Relaxed structures: Fm-3m K2Te(110) on Pm-3m Ca3BiN(110)

2 cells of K2Te(110) on 3 of Ca3BiN(110), with [001] along [1-11]; the film is strained by +3.9% and +3.9% in the plane and −2.7% along its normal. The learned potential PET-MAD placed the film on the substrate, for up to three pairs of terminations. DFT then relaxed up to 6 Å on each side of the interface, with the rest of the substrate held and the rest of the film rigid, and the same atoms of each slab alone.

The interface (21 Bi, 63 Ca, 28 K, 21 N and 14 Te atoms), relaxed in r2SCAN+rVV10:
147
Lattice="4.8769 6.897 0 -9.7538 6.897 0 0 0 56" pbc="T T F"
Ca -7.319 5.337 7.072
Ca -2.442 5.337 7.072
Ca 2.435 5.337 7.072
Ca 0.001 3.282 8.39
N -2.442 3.603 8.43
N 2.434 3.603 8.43
Bi -4.879 6.813 8.424
Bi -0.002 6.813 8.424
Ca -4.876 10.179 8.39
Ca 0.001 10.179 8.39
N -2.442 10.5 8.43
Bi -4.879 13.71 8.424
Ca -7.314 8.52 9.954
Ca -2.437 8.52 9.954
Ca 2.44 8.52 9.954
Ca -2.437 5.089 10.262
Ca 2.439 5.089 10.262
Ca -2.437 11.986 10.262
Ca 0.001 0.014 11.845
Ca -4.876 6.911 11.845
Ca 0.001 6.911 11.845
Bi -0.003 3.398 11.86
N -7.317 6.902 11.862
N -2.44 6.902 11.862
N 2.436 6.902 11.862
Bi -4.88 10.295 11.86
Bi -0.003 10.295 11.86
Ca -2.438 1.724 13.553
Ca -7.315 5.173 13.553
Ca -2.438 5.173 13.553
Ca 2.438 5.173 13.553
Ca -7.315 8.621 13.553
Ca -2.439 8.621 13.553
Bi 0 0 15.277
Ca -4.877 3.449 15.277
N -2.439 3.449 15.277
Ca 0 3.449 15.277
N 2.438 3.448 15.277
Bi -4.877 6.897 15.277
Bi 0 6.897 15.277
Ca -4.877 10.345 15.277
N -2.439 10.345 15.277
Ca -2.438 1.724 17.001
Ca -7.315 5.173 17.001
Ca -2.438 5.173 17.001
Ca 2.438 5.173 17.001
Ca -7.315 8.621 17.001
Ca -2.439 8.621 17.001
Ca 0 0 18.726
Bi -4.877 3.449 18.726
Bi 0 3.449 18.726
N -7.315 6.897 18.726
Ca -4.877 6.897 18.726
N -2.439 6.897 18.726
Ca 0 6.897 18.726
N 2.438 6.897 18.726
Bi -4.877 10.345 18.726
Ca -2.438 1.724 20.45
Ca -7.315 5.173 20.45
Ca -2.438 5.173 20.45
Ca 2.438 5.173 20.45
Ca -7.315 8.621 20.45
Ca -2.439 8.621 20.45
Bi 0 0 22.174
Ca -4.877 3.449 22.174
N -2.439 3.449 22.174
Ca 0 3.449 22.174
N 2.438 3.448 22.174
Bi -4.877 6.897 22.174
Bi 0 6.897 22.174
Ca -4.877 10.345 22.174
N -2.439 10.345 22.174
Ca -2.438 1.724 23.898
Ca -7.315 5.173 23.898
Ca -2.438 5.173 23.898
Ca 2.438 5.173 23.898
Ca -7.315 8.621 23.898
Ca -2.439 8.621 23.898
Bi -0.012 3.393 25.65
N -7.334 6.899 25.62
Ca -4.86 6.925 25.614
N -2.422 6.903 25.597
Ca -0.006 6.916 25.609
N 2.428 6.883 25.649
Ca 4.856 6.891 25.631
Bi -4.889 10.344 25.582
Bi 0.008 10.323 25.598
Ca -2.401 12.008 27.187
Ca -2.408 5.138 27.294
Ca 2.346 5.1 27.281
Ca -2.419 8.539 27.427
Ca -7.325 8.532 27.453
Ca 2.398 8.513 27.51
Bi -4.814 6.938 28.945
Ca -4.867 10.338 28.864
N -2.492 3.543 29.008
Ca 0.03 10.283 28.968
N -2.426 10.447 29.011
N 2.443 3.515 29.073
Bi -0.057 6.879 29.125
Ca -0.108 3.173 29.181
Bi -4.916 13.636 29.236
Ca -7.15 5.29 30.361
Ca 2.172 5.128 30.558
Ca -2.432 5.052 30.656
K -6.949 8.695 31.28
K -2.379 8.671 31.291
Te -0.153 3.364 32.32
K 1.408 8.793 32.26
Te -5.142 4.912 32.636
K -9.442 6.825 32.948
K -4.185 7.352 35.022
Te -5.504 11.219 35.131
K 0.604 4.403 35.284
Te -0.605 7.687 35.26
K -1.946 10.867 35.402
K 2.751 7.444 35.796
Te -0.584 2.577 38.033
Te -5.46 6.026 38.033
K -1.821 5.996 38.032
K -6.698 9.445 38.032
K 0.654 9.502 38.031
K -4.223 12.95 38.031
K 0.654 4.329 40.828
K 3.056 7.721 40.828
K -4.223 7.777 40.828
Te -0.584 7.75 40.829
Te -5.46 11.198 40.829
K -1.821 11.169 40.828
Te -0.584 2.577 43.626
Te -5.46 6.026 43.626
K -1.821 5.996 43.625
K -6.698 9.445 43.625
K 0.654 9.502 43.624
K -4.223 12.95 43.624
K 0.678 4.357 46.351
K 3.04 7.694 46.351
K -4.199 7.806 46.351
K -1.837 11.143 46.351
Te -0.586 7.752 46.474
Te -5.463 11.2 46.474
Te -0.577 2.577 48.998
Te -5.454 6.025 48.998
K -1.939 5.82 49.073
K -6.816 9.269 49.073
K 0.781 9.674 49.071
K -4.096 13.123 49.071

The strained slab of Fm-3m K2Te(110) alone (28 K and 14 Te atoms), relaxed in r2SCAN+rVV10:
42
Lattice="4.8769 6.897 0 -9.7538 6.897 0 0 0 30.24" pbc="T T F"
K -2.081 5.732 6.878
K -6.957 9.182 6.88
K 0.643 9.585 6.881
K -4.234 13.036 6.875
Te -0.716 2.489 6.954
Te -5.592 5.937 6.953
Te -0.725 7.666 9.477
Te -5.6 11.111 9.475
K 0.541 4.271 9.599
K 2.9 7.607 9.6
K -4.335 7.718 9.598
K -1.978 11.058 9.599
Te -0.724 2.493 12.324
Te -5.601 5.941 12.324
K -1.961 5.912 12.323
K -6.838 9.36 12.323
K 0.514 9.417 12.323
K -4.363 12.866 12.323
K 0.514 4.244 15.119
K 2.916 7.636 15.12
K -4.363 7.693 15.119
Te -0.724 7.665 15.121
Te -5.601 11.114 15.121
K -1.961 11.085 15.12
Te -0.724 2.493 17.917
Te -5.601 5.941 17.917
K -1.961 5.912 17.917
K -6.838 9.36 17.917
K 0.514 9.417 17.916
K -4.363 12.866 17.916
K 0.538 4.273 20.643
K 2.9 7.609 20.643
K -4.339 7.721 20.643
K -1.977 11.058 20.643
Te -0.726 7.667 20.766
Te -5.603 11.116 20.766
Te -0.717 2.492 23.29
Te -5.594 5.941 23.29
K -2.079 5.736 23.365
K -6.956 9.184 23.365
K 0.641 9.59 23.362
K -4.236 13.038 23.362
